Relaxed structures from a DFT study of the gas-phase protolysis Rh(acac)3 + HCl → Rh(acac)2Cl + Hacac; Hacac: acetylacetone (enol), acac: acetylacetonate

They can include metastable forms and fragments. Learned potentials proposed many of the starting structures.

A free molecule (10 C, 1 Cl, 14 H, 4 O and 1 Rh atoms, singlet), relaxed in ωB97X-D3(BJ):
30
pbc="F F F"
Rh 0.167 0.09 0.243
C 2.773 -3.126 -0.719
H 3.623 -3.223 -1.406
H 1.979 -3.829 -1.016
H 3.086 -3.398 0.301
C 2.197 -1.733 -0.708
O 1.285 -1.553 0.164
C 2.686 -0.77 -1.604
H 3.465 -1.085 -2.299
C 2.305 0.582 -1.637
C 2.991 1.53 -2.588
H 3.82 1.055 -3.128
H 3.362 2.401 -2.027
H 2.246 1.897 -3.31
O 1.411 1.127 -0.911
C -2.959 -1.514 2.633
H -3.15 -2.387 1.991
H -2.359 -1.86 3.488
H -3.914 -1.107 2.99
C -2.163 -0.506 1.843
O -1.001 -0.907 1.505
C -2.719 0.752 1.557
H -3.732 0.94 1.909
C -2.055 1.809 0.914
C -2.742 3.143 0.764
H -3.711 3.175 1.279
H -2.892 3.339 -0.309
H -2.086 3.935 1.154
O -0.876 1.772 0.431
Cl -1.035 -0.551 -1.504

The products' complex (15 C, 1 Cl, 22 H, 6 O and 1 Rh atoms, singlet), relaxed in ωB97X-D3(BJ):
45
pbc="F F F"
Rh -0.352 0.566 -0.237
C 2.53 2.322 -2.842
H 3.574 2.633 -2.703
H 2.464 1.607 -3.676
H 1.921 3.197 -3.115
C 1.941 1.696 -1.6
O 0.765 1.243 -1.759
C 2.709 1.653 -0.422
H 3.709 2.084 -0.469
C 2.323 1.069 0.798
C 3.302 1.046 1.949
H 2.864 1.593 2.797
H 3.45 0.005 2.272
H 4.27 1.491 1.687
O 1.202 0.531 1.055
C -1.636 4.31 1.219
H -2.258 4.602 2.075
H -0.644 4.779 1.302
H -2.099 4.677 0.29
C -1.474 2.814 1.111
O -0.637 2.455 0.22
C -2.219 1.976 1.954
H -2.893 2.462 2.659
C -2.169 0.57 1.988
C -3.025 -0.18 2.979
H -3.53 0.489 3.688
H -3.779 -0.755 2.42
H -2.399 -0.9 3.528
O -1.457 -0.174 1.246
C -0.742 -5.619 -0.207
H -0.615 -6.143 -1.162
H -1.76 -5.79 0.175
H -0.039 -6.029 0.536
C -0.51 -4.148 -0.348
O -0.642 -3.487 0.786
C -0.2 -3.548 -1.55
H -0.133 -4.167 -2.444
C -0.021 -2.132 -1.665
C 0.199 -1.493 -2.999
H -0.544 -0.692 -3.127
H 1.189 -1.015 -3.005
H 0.13 -2.225 -3.813
O -0.045 -1.438 -0.612
Cl -2.228 0.587 -1.58
H -0.493 -2.522 0.601

The reactants' complex (15 C, 1 Cl, 22 H, 6 O and 1 Rh atoms, singlet), relaxed in ωB97X-D3(BJ):
45
pbc="F F F"
Rh -0.158 0.036 -0.001
C 3.291 2.103 1.383
H 3.813 2.994 1.009
H 2.898 2.292 2.392
H 4.005 1.267 1.45
C 2.163 1.678 0.478
O 1.418 0.77 0.967
C 2.035 2.267 -0.791
H 2.768 3.03 -1.053
C 1.08 1.945 -1.77
C 1.117 2.655 -3.102
H 1.233 1.908 -3.901
H 0.154 3.162 -3.262
H 1.933 3.387 -3.164
O 0.147 1.087 -1.667
C -2.55 2.81 2.147
H -3.009 2.778 3.144
H -1.857 3.663 2.087
H -3.331 2.968 1.388
C -1.799 1.543 1.817
O -1.231 1.562 0.68
C -1.786 0.488 2.746
H -2.325 0.649 3.679
C -1.151 -0.757 2.586
C -1.242 -1.781 3.692
H -1.865 -1.44 4.529
H -1.652 -2.717 3.283
H -0.227 -1.998 4.056
O -0.481 -1.14 1.578
C -3.207 -2.087 -2.091
H -3.558 -1.266 -2.734
H -3.914 -2.174 -1.253
H -3.198 -3.022 -2.666
C -1.844 -1.728 -1.548
O -1.826 -0.681 -0.838
C -0.741 -2.552 -1.865
H -0.945 -3.421 -2.489
C 0.586 -2.368 -1.464
C 1.638 -3.354 -1.906
H 2.407 -2.827 -2.491
H 2.138 -3.773 -1.02
H 1.214 -4.167 -2.509
O 1.027 -1.412 -0.734
Cl 4.07 -1.157 -0.347
H 2.763 -1.219 -0.422
